Relaxed structures from a DFT study of interstitial H in amorphous In-Zn oxide (In:Zn = 1:2)

They can include metastable forms and reference structures, such as a clean host or a free molecule. Learned potentials proposed many of the starting structures, and made any amorphous part.

A periodic cell (HIn24O84Zn48, charge +1), relaxed in r2SCAN:
157
Lattice="12.4766 0 0 0 12.4766 0 0 0 12.4766" pbc="T T T"
O 8.733 0.607 0.245
O 9.53 9.172 0.155
O 2.681 9.805 0.241
O 11.254 11.515 0.297
In 6.614 0.023 0.604
O 11.911 6.411 0.623
In 0.782 10.631 0.599
In 7.286 9.207 0.824
O 11.702 2.321 0.986
O 9.197 6.582 0.979
Zn 10.448 5.146 1.051
Zn 9.438 2.344 1.167
O 5.151 9.263 1.217
In 7.348 5.701 1.335
O 4.514 12.282 1.333
O 1.921 3.79 1.368
Zn 10.724 7.974 1.365
O 4.59 3.046 1.556
In 3.634 5.008 1.588
In 9.65 11.657 1.612
O 2.835 7.02 1.665
O 0.076 8.937 1.663
Zn 0.846 7.117 1.816
Zn 3.747 10.545 1.755
O 8.086 3.749 1.915
O 7.75 10.918 1.984
O 5.463 5.884 2.113
In 0.132 3.809 2.352
O 0.923 11.811 2.446
Zn 6.302 2.992 2.459
O 6.749 1.077 2.59
In 4.87 7.774 2.641
O 9.897 1.066 2.672
O 7.069 8.188 2.847
Zn 2.944 2.473 2.881
O 10.728 4.508 2.882
In 11.898 0.596 3.166
Zn 5.173 0.175 3.262
O 0.6 5.891 3.311
O 0.928 2.164 3.382
O 10.617 7.886 3.357
O 10.766 11.06 3.396
Zn 11.95 9.494 3.46
O 3.294 10.176 3.615
Zn 8.849 4.114 3.695
O 3.317 4.304 3.687
Zn 7.19 10.054 3.68
Zn 8.241 1.057 3.779
Zn 8.71 7.648 3.869
Zn 2.173 11.84 3.897
O 3.52 0.883 3.995
O 6.54 3.966 4.144
Zn 2.291 5.852 4.205
In 11.218 6.095 4.4
O 3.778 7.236 4.403
Zn 2.391 8.673 4.543
O 5.961 11.235 4.514
Zn 4.898 4.579 4.682
O 9.041 5.848 4.664
O 8.785 2.637 4.961
O 0.637 9.248 5.03
O 8.474 9.283 4.955
Zn 9.647 10.84 4.979
O 11.731 1.051 5.294
Zn 0.672 2.464 5.26
Zn 4.467 10.348 5.275
O 12.223 4.248 5.436
O 8.523 12.395 5.366
H 0.594 4.802 5.631
Zn 6.945 2.895 5.695
Zn 9.902 1.371 5.839
O 1.726 11.999 5.87
In 3.761 1 6.137
O 5.807 1.45 6.096
O 1.779 5.584 6.05
O 2.261 2.507 6.339
O 3.399 9.123 6.317
Zn 4.369 6.936 6.367
O 11.461 7.053 6.351
Zn 11.574 8.96 6.374
Zn 8.506 5.357 6.45
Zn 12.263 12.079 6.458
O 4.646 4.977 6.575
Zn 7.736 8.794 6.649
O 10.847 10.737 6.598
In 6.701 12.079 6.552
O 4.538 11.588 6.832
Zn 2.869 4.262 6.967
O 5.948 7.94 7.125
In 1.843 10.298 7.067
O 7.349 3.984 7.282
Zn 11.649 4.111 7.262
In 1.002 6.942 7.357
O 8.624 7.13 7.407
O 7.876 10.552 7.539
O 9.883 4.504 7.701
O 9.792 1.104 7.766
Zn 1.468 1.435 7.887
O 0.496 8.888 7.913
Zn 9.557 11.555 7.903
Zn 8.816 2.882 8.081
O 3.064 7.216 8.107
Zn 4.342 8.763 8.131
Zn 5.697 4.408 8.218
O 0.062 2.73 8.293
O 3.299 1.058 8.361
O 0.294 12.401 8.41
O 12.33 5.667 8.557
In 10.303 6.463 8.56
In 7.051 7.169 8.847
O 6.43 12.395 8.831
Zn 11.365 1.263 8.907
O 2.717 4.315 8.959
In 4.312 11.748 8.97
O 2.442 10.483 9.067
Zn 0.826 4.162 9.357
O 5.276 9.807 9.393
Zn 3.562 2.578 9.493
O 5.494 5.97 9.468
O 5.425 3.108 9.637
In 7.302 10.576 9.686
Zn 6.509 1.495 9.849
Zn 1.192 8.893 9.781
O 8.374 2.299 9.888
In 3.329 6.188 9.928
O 8.058 8.639 9.912
O 9.391 11.437 9.94
O 8.54 5.843 9.955
Zn 1.17 11.671 10.077
O 10.844 7.48 10.36
O 11.149 1.43 10.785
O 1.587 7.264 10.777
Zn 9.278 0.793 10.884
In 8.141 4.051 10.923
O 0.146 10.088 10.89
O 4.164 11.802 11.009
In 10.598 10.203 11.138
O 0.366 4.407 11.188
Zn 12.332 6.437 11.202
O 4.237 7.774 11.217
O 3.132 2.24 11.388
In 8.97 7.391 11.404
Zn 5.586 6.367 11.489
In 4.642 9.846 11.508
Zn 11.447 3.179 11.603
O 6.271 1.569 11.775
O 3.695 5.012 11.811
O 6.709 10.675 11.802
In 5.013 3.187 11.921
Zn 2.008 3.712 11.938
O 1.372 12.413 11.889
O 6.555 4.682 12.067
O 9.755 3.847 12.21
Zn 3.284 0.455 12.255
O 7.01 7.375 12.335
Zn 12.197 0.791 12.366
Zn 2.664 7.856 12.39

A periodic cell (HIn24O84Zn48, charge +1), relaxed in HSE06:
157
Lattice="12.4766 0 0 0 12.4766 0 0 0 12.4766" pbc="T T T"
O 9.527 9.162 0.124
O 2.672 9.81 0.245
O 8.727 0.608 0.255
O 11.243 11.521 0.327
In 6.612 0.021 0.606
O 11.909 6.403 0.624
In 0.781 10.636 0.609
In 7.269 9.201 0.817
O 9.181 6.579 0.95
O 11.704 2.346 0.974
Zn 10.434 5.152 1.055
Zn 9.448 2.35 1.169
O 5.14 9.237 1.214
In 7.348 5.694 1.308
Zn 10.725 7.968 1.341
O 4.527 12.268 1.337
O 1.92 3.8 1.381
O 4.598 3.058 1.547
In 3.641 5.004 1.582
O 0.077 8.936 1.644
In 9.64 11.677 1.632
O 2.834 7.003 1.651
Zn 0.841 7.104 1.816
Zn 3.756 10.533 1.751
O 8.093 3.767 1.917
O 7.76 10.902 1.968
O 5.473 5.88 2.089
In 0.132 3.799 2.354
Zn 6.312 2.989 2.456
O 0.906 11.809 2.464
O 6.756 1.071 2.588
In 4.881 7.752 2.63
O 9.915 1.066 2.677
O 7.06 8.19 2.841
Zn 2.941 2.484 2.895
O 10.745 4.512 2.878
In 11.892 0.575 3.2
Zn 5.176 0.171 3.262
O 0.6 5.888 3.315
O 10.612 7.878 3.332
O 0.911 2.157 3.38
Zn 11.942 9.493 3.435
O 10.747 11.059 3.401
O 3.301 10.207 3.62
Zn 8.86 4.114 3.701
O 3.33 4.313 3.675
Zn 7.19 10.05 3.673
Zn 8.246 1.06 3.785
Zn 8.711 7.649 3.865
Zn 2.17 11.851 3.912
O 3.528 0.89 4.012
O 6.535 3.949 4.146
Zn 2.296 5.849 4.202
In 11.225 6.107 4.383
O 3.783 7.25 4.386
Zn 2.404 8.703 4.535
O 5.973 11.234 4.524
Zn 4.905 4.585 4.68
O 9.055 5.847 4.664
O 8.792 2.631 4.963
O 0.634 9.239 4.998
O 8.464 9.277 4.957
Zn 9.64 10.832 4.998
O 11.734 1.038 5.306
Zn 0.675 2.458 5.26
Zn 4.463 10.369 5.275
O 12.234 4.241 5.43
O 8.52 12.393 5.374
H 0.591 4.796 5.615
Zn 6.955 2.898 5.702
Zn 9.9 1.359 5.848
O 1.71 11.97 5.891
O 1.787 5.589 6.047
In 3.785 1.014 6.148
O 5.821 1.445 6.111
O 2.278 2.496 6.332
O 11.483 7.046 6.319
O 3.411 9.125 6.318
Zn 4.361 6.937 6.368
Zn 11.606 8.958 6.359
Zn 8.525 5.363 6.455
Zn 12.255 12.062 6.476
O 4.646 4.976 6.568
O 10.838 10.724 6.612
In 6.699 12.077 6.554
Zn 7.748 8.796 6.664
O 4.535 11.602 6.835
Zn 2.867 4.266 6.967
O 5.957 7.929 7.135
In 1.873 10.29 7.082
O 7.354 3.991 7.283
Zn 11.657 4.128 7.253
In 1.001 6.936 7.341
O 8.637 7.127 7.425
O 7.865 10.563 7.545
O 9.891 4.501 7.714
O 9.793 1.11 7.777
Zn 1.475 1.423 7.875
O 0.521 8.88 7.893
Zn 9.55 11.557 7.917
Zn 8.812 2.888 8.093
O 3.06 7.216 8.105
Zn 4.357 8.753 8.136
Zn 5.699 4.412 8.22
O 0.077 2.738 8.274
O 3.307 1.065 8.366
O 0.293 12.412 8.421
O 12.331 5.672 8.534
In 10.293 6.436 8.578
In 7.054 7.16 8.844
O 6.421 12.39 8.843
Zn 11.38 1.285 8.907
O 2.722 4.325 8.96
In 4.31 11.754 8.971
O 2.436 10.489 9.071
Zn 0.828 4.173 9.342
O 5.266 9.824 9.392
Zn 3.563 2.586 9.504
O 5.491 5.982 9.463
O 5.423 3.111 9.641
In 7.285 10.572 9.688
Zn 1.16 8.893 9.783
Zn 6.503 1.499 9.856
O 8.361 2.316 9.901
In 3.328 6.198 9.921
O 8.031 8.637 9.904
O 8.519 5.842 9.959
O 9.37 11.438 9.956
Zn 1.16 11.663 10.086
O 10.831 7.415 10.357
O 11.146 1.431 10.787
O 1.588 7.265 10.771
Zn 9.273 0.809 10.891
In 8.148 4.063 10.928
O 0.11 10.093 10.89
O 4.143 11.787 11
O 0.377 4.391 11.174
Zn 12.34 6.421 11.209
O 4.235 7.786 11.198
In 10.582 10.259 11.173
O 3.138 2.248 11.398
In 8.961 7.402 11.387
Zn 5.579 6.367 11.483
In 4.635 9.849 11.5
Zn 11.444 3.184 11.601
O 6.244 1.55 11.78
O 3.708 5.02 11.807
O 6.692 10.668 11.806
In 5.017 3.185 11.921
O 1.359 12.405 11.905
Zn 2.018 3.724 11.952
O 6.56 4.67 12.058
Zn 3.284 0.452 12.244
O 9.752 3.852 12.203
O 7.007 7.377 12.326
Zn 12.186 0.794 12.376
Zn 2.679 7.862 12.385

A periodic cell (In24O84Zn48), relaxed in r2SCAN:
156
Lattice="12.4766 0 0 0 12.4766 0 0 0 12.4766" pbc="T T T"
O 8.729 0.545 0.226
O 9.493 9.167 0.203
O 2.7 9.804 0.24
O 11.244 11.424 0.219
O 11.88 6.436 0.477
In 0.773 10.584 0.558
In 6.611 12.472 0.609
In 7.274 9.178 0.85
O 11.688 2.228 0.979
Zn 10.49 5.134 0.972
O 9.19 6.532 0.969
Zn 9.435 2.284 1.162
In 7.353 5.636 1.346
O 5.15 9.234 1.256
O 4.507 12.249 1.332
O 1.903 3.752 1.352
Zn 10.704 7.938 1.367
In 9.662 11.552 1.55
O 4.571 3.017 1.564
In 3.598 4.98 1.608
O 2.817 6.984 1.644
O 0.067 8.89 1.637
Zn 0.823 7.055 1.725
Zn 3.743 10.513 1.773
O 8.064 3.683 1.924
O 7.743 10.893 2.007
O 5.452 5.834 2.081
In 0.111 3.728 2.339
O 0.91 11.755 2.422
Zn 6.275 2.961 2.487
O 6.728 1.044 2.592
O 9.885 0.975 2.644
In 4.883 7.719 2.65
O 10.709 4.461 2.784
Zn 2.943 2.428 2.868
O 7.091 8.128 2.864
In 11.887 0.534 3.155
O 0.577 5.84 3.22
Zn 5.167 0.121 3.265
O 0.941 2.09 3.35
O 10.648 7.789 3.372
Zn 11.957 9.423 3.444
O 10.756 10.979 3.37
O 3.27 10.151 3.625
Zn 8.897 4.056 3.672
O 3.279 4.259 3.705
Zn 7.202 9.996 3.693
Zn 8.24 0.986 3.751
Zn 8.743 7.579 3.885
Zn 2.153 11.81 3.881
O 3.518 0.841 3.989
O 6.495 3.954 4.155
Zn 2.155 5.727 4.254
O 3.755 7.178 4.345
In 11.266 5.979 4.429
Zn 2.384 8.593 4.505
O 5.959 11.178 4.515
Zn 4.858 4.577 4.709
O 9.072 5.774 4.679
O 8.766 2.583 4.933
O 0.635 9.182 5.015
O 8.484 9.219 4.968
Zn 9.65 10.786 4.964
Zn 0.642 2.561 5.193
O 11.731 1.022 5.27
O 12.108 4.203 5.307
Zn 4.457 10.295 5.265
O 8.518 12.339 5.35
Zn 6.936 2.872 5.681
Zn 9.898 1.32 5.805
O 1.72 11.959 5.854
In 3.742 0.982 6.125
O 5.798 1.418 6.081
O 2.087 5.85 6.145
O 2.231 2.501 6.303
O 3.406 9.05 6.3
Zn 4.113 6.859 6.395
O 11.445 7.003 6.443
Zn 11.596 8.928 6.376
Zn 12.267 12.062 6.444
Zn 8.526 5.316 6.466
In 6.689 12.047 6.541
O 4.639 4.911 6.614
Zn 7.664 8.748 6.635
O 10.85 10.709 6.583
O 4.516 11.56 6.816
Zn 11.521 3.957 7.018
Zn 2.816 4.238 6.961
In 1.869 10.255 7.032
O 5.91 7.865 7.119
O 7.372 3.939 7.287
In 0.955 6.917 7.434
O 8.594 7.096 7.408
O 7.855 10.511 7.527
O 9.772 1.07 7.739
Zn 1.434 1.462 7.847
O 9.918 4.496 7.773
O 0.502 8.905 7.911
Zn 9.553 11.501 7.892
Zn 8.821 2.845 8.09
Zn 4.386 8.731 8.125
O 12.47 2.761 8.219
Zn 5.69 4.354 8.211
O 3.271 1.064 8.337
O 3.016 7.302 8.255
O 0.279 12.432 8.389
In 10.294 6.511 8.553
In 7.013 7.108 8.832
O 6.43 12.377 8.819
Zn 11.34 1.266 8.88
O 12.321 5.918 8.92
O 2.628 4.308 8.959
O 2.443 10.517 9.034
In 4.298 11.752 8.959
Zn 0.694 4.187 9.294
O 5.26 9.821 9.384
Zn 3.519 2.584 9.486
O 5.486 5.902 9.493
O 5.398 3.061 9.629
In 7.29 10.548 9.681
Zn 1.323 8.897 9.759
Zn 6.502 1.465 9.86
O 8.376 2.248 9.892
O 7.943 8.585 9.937
O 9.408 11.335 9.921
O 8.595 5.825 9.976
In 3.313 6.156 9.968
Zn 1.137 11.671 10.045
O 10.736 7.752 10.355
O 11.137 1.386 10.758
O 1.615 7.291 10.828
Zn 9.291 0.692 10.869
In 8.168 4.014 10.914
O 0.204 10.06 10.857
Zn 12.321 6.486 11.049
In 10.632 9.978 11.039
O 4.185 11.8 11.002
O 0.363 4.331 11.17
O 4.267 7.763 11.233
O 3.139 2.213 11.383
In 8.906 7.381 11.428
Zn 5.578 6.328 11.511
In 4.65 9.838 11.506
Zn 11.457 3.118 11.607
O 6.271 1.546 11.784
O 3.703 4.981 11.817
O 6.704 10.646 11.813
In 5.011 3.16 11.926
Zn 1.994 3.671 11.919
O 1.369 12.391 11.867
O 6.576 4.639 12.052
Zn 3.272 0.423 12.248
O 9.759 3.782 12.212
Zn 12.163 0.709 12.338
O 6.982 7.334 12.383
Zn 2.691 7.855 12.406

A periodic cell (HIn24O84Zn48, net moment 1 μB), relaxed in r2SCAN:
157
Lattice="12.4766 0 0 0 12.4766 0 0 0 12.4766" pbc="T T T"
O 9.56 9.138 0.109
O 8.733 0.614 0.233
O 2.687 9.778 0.261
O 11.24 11.504 0.27
In 0.783 10.61 0.581
In 6.606 12.465 0.604
O 12.039 6.364 0.736
In 7.342 9.178 0.77
O 11.621 2.262 0.861
O 9.277 6.554 0.933
Zn 10.523 5.129 1.041
Zn 9.412 2.329 1.136
O 5.204 9.258 1.237
O 1.959 3.572 1.317
In 7.421 5.683 1.319
O 4.505 12.208 1.324
Zn 10.747 7.959 1.365
O 4.599 3.033 1.591
In 3.569 4.973 1.641
In 9.653 11.675 1.604
O 2.838 6.98 1.687
O 0.031 8.96 1.655
O 5.456 5.885 1.837
Zn 3.74 10.471 1.801
Zn 0.893 7.171 1.946
O 8.137 3.74 1.973
O 7.761 10.903 1.957
In 0.101 3.529 2.209
Zn 6.297 3.01 2.53
O 0.882 11.715 2.473
O 6.723 1.068 2.577
In 4.964 7.727 2.619
O 9.917 1.072 2.681
O 7.196 8.111 2.737
Zn 2.979 2.402 2.904
O 10.889 4.566 2.885
H 1.04 5.114 2.889
Zn 5.178 0.109 3.256
In 11.872 0.459 3.289
O 0.899 2.021 3.387
O 10.626 7.881 3.363
O 10.697 11.035 3.414
Zn 11.949 9.5 3.481
O 3.175 9.974 3.603
Zn 7.193 9.986 3.624
Zn 8.996 4.092 3.7
O 3.218 4.268 3.72
Zn 8.22 1.057 3.759
O 0.875 7.012 3.928
Zn 8.741 7.607 3.866
Zn 2.149 11.713 3.915
O 3.498 0.778 3.95
O 6.387 4.041 4.148
Zn 1.738 5.295 4.425
O 4.365 6.985 4.413
In 11.299 6.169 4.472
Zn 2.137 8.459 4.469
O 5.89 11.094 4.459
Zn 4.865 5.043 4.566
O 9.117 5.815 4.659
O 8.701 2.634 4.936
O 8.431 9.237 4.954
Zn 9.595 10.801 5.019
O 0.538 9.552 5.143
Zn 0.636 2.545 5.232
Zn 4.414 10.14 5.218
O 12.447 4.43 5.262
O 8.47 12.37 5.333
O 11.701 1.072 5.356
Zn 6.788 2.962 5.673
Zn 9.836 1.372 5.822
O 1.761 12.037 5.89
O 5.77 1.378 6
In 3.718 0.923 6.092
O 2.296 5.878 6.144
O 3.269 8.9 6.176
O 2.272 2.519 6.29
Zn 8.518 5.311 6.431
Zn 4.22 6.89 6.395
O 11.432 7.104 6.439
Zn 11.558 9.019 6.449
In 6.641 12.012 6.497
Zn 12.273 12.064 6.479
O 4.759 4.919 6.628
Zn 7.676 8.746 6.646
O 10.79 10.785 6.635
O 4.496 11.449 6.782
Zn 2.982 4.218 6.957
Zn 11.804 4.21 7.049
In 1.863 10.238 6.981
O 5.915 7.928 7.191
O 7.392 3.934 7.283
In 1.047 6.952 7.334
O 8.606 7.081 7.381
O 7.845 10.529 7.513
O 9.997 4.464 7.579
O 9.765 1.095 7.746
Zn 1.485 1.448 7.842
O 0.498 8.88 7.927
Zn 9.5 11.575 7.906
Zn 8.876 2.889 8.053
O 0.062 2.755 8.179
Zn 5.734 4.4 8.241
Zn 4.359 8.696 8.197
O 3.322 1.04 8.317
O 2.99 7.34 8.341
O 0.305 12.43 8.41
O 12.399 5.638 8.481
In 10.354 6.424 8.484
Zn 11.372 1.305 8.821
O 6.402 12.372 8.799
In 7.06 7.129 8.856
In 4.299 11.706 8.94
O 2.738 4.281 8.969
O 2.448 10.47 8.997
Zn 0.831 4.138 9.308
O 5.282 9.788 9.423
Zn 3.609 2.548 9.468
O 5.514 5.943 9.538
O 5.462 3.094 9.66
In 7.292 10.543 9.664
Zn 6.513 1.463 9.833
Zn 1.261 8.833 9.761
O 8.381 2.281 9.863
O 8.57 5.8 9.892
O 8.114 8.623 9.869
O 9.367 11.429 9.937
In 3.344 6.143 9.996
Zn 1.173 11.629 10.031
O 10.896 7.347 10.349
O 11.138 1.419 10.708
Zn 9.269 0.78 10.857
In 8.131 4.037 10.876
O 1.594 7.243 10.854
O 0.157 10.05 10.858
O 4.138 11.757 10.985
In 10.609 10.206 11.113
O 0.372 4.363 11.159
Zn 12.373 6.4 11.279
In 9.022 7.349 11.348
O 4.263 7.745 11.29
O 3.169 2.187 11.36
Zn 11.398 3.172 11.502
In 4.649 9.825 11.534
Zn 5.59 6.333 11.579
O 6.249 1.514 11.763
O 3.668 4.953 11.838
O 6.725 10.658 11.785
Zn 2.028 3.657 11.879
O 1.369 12.378 11.862
In 5.026 3.159 11.954
O 6.593 4.627 12.078
Zn 3.29 0.413 12.242
O 9.749 3.869 12.19
Zn 12.179 0.746 12.271
O 7.087 7.345 12.277
Zn 2.669 7.824 12.433

A periodic cell (HIn24O84Zn48, net moment 1 μB), relaxed in HSE06:
157
Lattice="12.4766 0 0 0 12.4766 0 0 0 12.4766" pbc="T T T"
O 9.537 9.115 0.123
O 8.731 0.587 0.218
O 2.709 9.815 0.238
O 11.236 11.442 0.241
In 6.612 0.014 0.604
In 0.803 10.627 0.566
O 11.963 6.471 0.654
O 11.601 2.17 0.78
In 7.334 9.196 0.776
Zn 10.532 5.151 1.004
O 9.221 6.523 0.973
Zn 9.381 2.293 1.116
O 5.209 9.254 1.193
O 1.643 4.163 1.329
In 7.375 5.654 1.336
O 4.53 12.233 1.343
Zn 10.716 7.957 1.388
O 4.462 3.054 1.625
O 0.031 8.995 1.631
In 9.678 11.644 1.582
In 3.516 5.036 1.689
O 2.888 7.089 1.663
Zn 0.968 7.309 1.682
Zn 3.774 10.484 1.777
O 8.088 3.712 1.966
O 5.441 5.852 1.986
O 7.792 10.906 1.962
In 0.027 3.32 2.183
Zn 6.234 3.012 2.537
O 0.948 11.693 2.477
O 6.736 1.092 2.574
In 4.983 7.752 2.603
O 9.971 1.014 2.669
H 0.131 5.668 2.736
O 10.926 4.501 2.821
O 7.151 8.155 2.772
Zn 3.078 2.392 3.059
Zn 5.223 0.09 3.266
In 11.905 0.349 3.305
O 0.998 1.973 3.364
O 0.566 6.26 3.368
O 10.629 7.839 3.389
O 10.762 10.958 3.407
Zn 12.022 9.412 3.49
O 3.337 10.046 3.63
Zn 7.23 10.013 3.645
Zn 8.251 1.035 3.739
Zn 8.998 4.057 3.651
O 3.16 4.268 3.723
Zn 8.726 7.614 3.852
Zn 2.22 11.703 3.928
O 3.574 0.765 4.052
O 6.309 4.045 4.153
O 4.142 7.122 4.387
Zn 1.652 5.085 4.535
In 11.176 6.099 4.534
Zn 2.551 8.395 4.539
O 6.002 11.174 4.514
Zn 4.779 5.033 4.582
O 9.06 5.777 4.642
O 8.724 2.625 4.911
O 0.757 9.081 5.011
O 8.45 9.221 4.969
Zn 9.63 10.772 5.003
Zn 0.643 2.46 5.233
O 11.721 1.029 5.325
O 12.386 4.319 5.265
Zn 4.509 10.274 5.269
O 8.533 12.358 5.322
Zn 6.84 3.005 5.651
Zn 9.855 1.362 5.811
O 1.693 11.904 5.863
O 5.859 1.431 6.086
O 2.234 5.937 6.118
In 3.829 1.012 6.157
O 2.303 2.518 6.277
O 3.478 9.012 6.311
O 11.461 7.047 6.414
Zn 11.664 8.957 6.371
Zn 8.518 5.319 6.458
Zn 4.252 6.889 6.46
Zn 12.279 12.045 6.504
In 6.724 12.068 6.539
O 4.718 4.936 6.621
O 10.86 10.704 6.59
Zn 7.711 8.751 6.674
O 4.546 11.568 6.811
Zn 2.936 4.264 6.982
In 1.935 10.205 7.007
Zn 11.781 4.208 7.075
O 5.966 7.891 7.212
O 7.383 3.951 7.298
In 1.044 6.95 7.38
O 8.64 7.078 7.415
O 7.877 10.542 7.526
O 9.983 4.465 7.614
O 9.769 1.079 7.732
Zn 1.504 1.444 7.837
O 0.54 8.891 7.905
Zn 9.57 11.524 7.902
Zn 8.854 2.881 8.079
O 0.086 2.757 8.158
Zn 5.718 4.372 8.244
Zn 4.415 8.73 8.202
O 3.037 7.323 8.303
O 3.328 1.078 8.353
O 0.318 12.443 8.405
O 12.372 5.66 8.507
In 10.332 6.411 8.536
Zn 11.383 1.316 8.787
O 6.444 12.389 8.839
In 7.079 7.103 8.867
O 2.715 4.307 8.974
O 2.482 10.485 9.012
In 4.332 11.75 8.953
Zn 0.81 4.14 9.31
O 5.303 9.851 9.418
O 5.523 5.927 9.526
Zn 3.547 2.572 9.55
O 5.405 3.092 9.685
In 7.322 10.548 9.672
Zn 1.3 8.862 9.766
Zn 6.485 1.484 9.888
O 8.359 2.286 9.885
O 8.571 5.783 9.947
O 8.052 8.599 9.919
O 9.41 11.368 9.93
In 3.36 6.155 9.975
Zn 1.176 11.623 10.018
O 10.847 7.431 10.341
O 11.109 1.416 10.66
Zn 9.265 0.735 10.829
O 1.617 7.245 10.829
In 8.115 4.021 10.926
O 0.174 10.044 10.852
O 4.171 11.818 10.99
O 0.302 4.384 11.126
In 10.625 10.101 11.095
Zn 12.355 6.432 11.219
O 4.307 7.8 11.198
In 8.986 7.336 11.391
O 3.083 2.276 11.453
Zn 11.367 3.154 11.478
Zn 5.599 6.352 11.54
In 4.682 9.88 11.514
O 6.222 1.576 11.823
O 6.74 10.685 11.794
O 1.371 12.373 11.847
O 3.684 5.018 11.862
In 4.972 3.196 11.99
Zn 1.971 3.798 11.957
O 6.561 4.629 12.096
Zn 3.277 0.445 12.242
Zn 12.13 0.671 12.174
O 9.734 3.846 12.212
O 7.057 7.336 12.338
Zn 2.768 7.869 12.361

A periodic cell (HIn24O84Zn48, charge -1), relaxed in r2SCAN:
157
Lattice="12.4766 0 0 0 12.4766 0 0 0 12.4766" pbc="T T T"
Zn 2.639 7.828 0.011
O 9.575 9.129 0.102
O 8.743 0.607 0.23
O 11.245 11.487 0.245
O 2.692 9.784 0.284
In 0.781 10.597 0.584
In 6.612 12.455 0.602
O 11.996 6.387 0.737
In 7.353 9.163 0.763
O 11.647 2.269 0.895
O 9.262 6.538 0.924
Zn 9.439 2.33 1.141
Zn 10.517 5.118 1.094
O 2.04 3.402 1.292
In 7.424 5.653 1.307
O 5.21 9.277 1.251
O 4.508 12.213 1.321
Zn 10.755 7.955 1.359
O 4.667 3.041 1.572
In 3.541 4.929 1.64
O 5.425 5.918 1.645
In 9.66 11.66 1.588
O 2.833 6.958 1.722
O 0.052 8.948 1.678
Zn 3.74 10.483 1.816
O 7.769 10.887 1.95
O 8.149 3.725 1.96
Zn 0.869 7.099 2.013
In 0.165 3.586 2.218
Zn 6.332 2.99 2.517
O 0.872 11.749 2.454
O 6.736 1.042 2.579
In 4.954 7.699 2.57
O 9.905 1.06 2.672
O 7.201 8.089 2.715
H 0.928 5.154 2.77
Zn 2.975 2.387 2.871
O 10.842 4.536 2.925
Zn 5.178 0.108 3.253
In 11.863 0.494 3.277
O 0.882 2.031 3.409
O 10.613 7.875 3.357
O 10.683 11.042 3.406
Zn 11.917 9.495 3.481
O 3.141 10.018 3.615
Zn 7.174 9.96 3.607
Zn 8.993 4.088 3.713
O 3.231 4.265 3.706
Zn 8.227 1.049 3.764
O 3.505 0.793 3.943
Zn 8.73 7.591 3.868
Zn 2.124 11.763 3.911
O 0.873 7.09 4.001
O 6.453 4.035 4.131
Zn 1.778 5.357 4.421
O 4.537 6.927 4.38
O 5.88 11.078 4.447
In 11.312 6.158 4.464
Zn 2.028 8.574 4.463
Zn 4.886 4.968 4.556
O 9.114 5.824 4.681
O 8.71 2.617 4.948
O 8.409 9.228 4.951
Zn 9.578 10.791 5.008
Zn 0.639 2.582 5.233
O 0.471 9.696 5.166
Zn 4.394 10.14 5.215
O 0.009 4.472 5.308
O 8.463 12.363 5.34
O 11.704 1.075 5.36
Zn 6.803 2.953 5.673
Zn 9.843 1.357 5.832
O 1.786 12.073 5.9
O 5.77 1.375 5.993
In 3.714 0.934 6.089
O 2.369 5.958 6.186
O 3.24 8.886 6.157
O 2.274 2.541 6.301
Zn 4.281 6.904 6.301
Zn 8.508 5.312 6.437
O 11.403 7.125 6.449
Zn 12.269 12.04 6.447
Zn 11.535 9.041 6.459
In 6.634 12.001 6.488
O 4.778 4.908 6.617
O 10.751 10.801 6.637
Zn 7.663 8.734 6.651
O 4.5 11.443 6.777
Zn 2.982 4.249 6.946
In 1.86 10.261 6.988
Zn 11.806 4.213 7.069
O 5.879 7.917 7.198
O 7.394 3.929 7.29
In 1.03 6.979 7.313
O 8.567 7.08 7.394
O 7.829 10.517 7.513
O 9.997 4.471 7.59
O 9.768 1.096 7.756
Zn 1.482 1.442 7.832
O 0.474 8.915 7.915
Zn 9.484 11.576 7.915
Zn 8.883 2.888 8.053
O 0.069 2.759 8.201
Zn 5.733 4.416 8.245
Zn 4.33 8.663 8.204
O 3.33 1.04 8.305
O 0.299 12.421 8.393
O 12.401 5.659 8.485
In 10.348 6.444 8.47
O 2.827 7.501 8.525
Zn 11.381 1.301 8.829
O 6.405 12.364 8.795
In 7.034 7.13 8.888
In 4.304 11.702 8.941
O 2.745 4.306 8.963
O 2.457 10.501 8.988
Zn 0.839 4.159 9.313
Zn 3.625 2.564 9.436
O 5.278 9.765 9.422
O 5.473 5.958 9.545
O 5.481 3.09 9.645
Zn 1.353 8.782 9.731
In 7.288 10.532 9.666
Zn 6.53 1.46 9.823
O 8.401 2.265 9.863
O 8.575 5.797 9.884
O 8.125 8.621 9.858
O 9.379 11.409 9.94
In 3.317 6.155 10.035
Zn 1.155 11.61 10.025
O 10.888 7.373 10.338
O 11.157 1.413 10.721
O 0.193 10.01 10.842
Zn 9.292 0.762 10.861
In 8.169 4.028 10.87
O 1.574 7.225 10.941
O 4.152 11.739 10.988
In 10.641 10.159 11.085
O 0.393 4.356 11.172
O 3.203 2.162 11.313
Zn 12.348 6.406 11.295
In 9.022 7.337 11.348
O 4.242 7.741 11.34
Zn 11.426 3.165 11.527
In 4.649 9.809 11.543
O 6.261 1.491 11.748
Zn 5.539 6.311 11.675
O 3.667 4.931 11.834
O 6.73 10.648 11.783
In 5.045 3.146 11.944
Zn 2.042 3.603 11.872
O 1.369 12.368 11.854
O 6.619 4.609 12.047
Zn 3.291 0.407 12.226
O 9.774 3.867 12.194
O 7.086 7.353 12.24
Zn 12.195 0.748 12.3
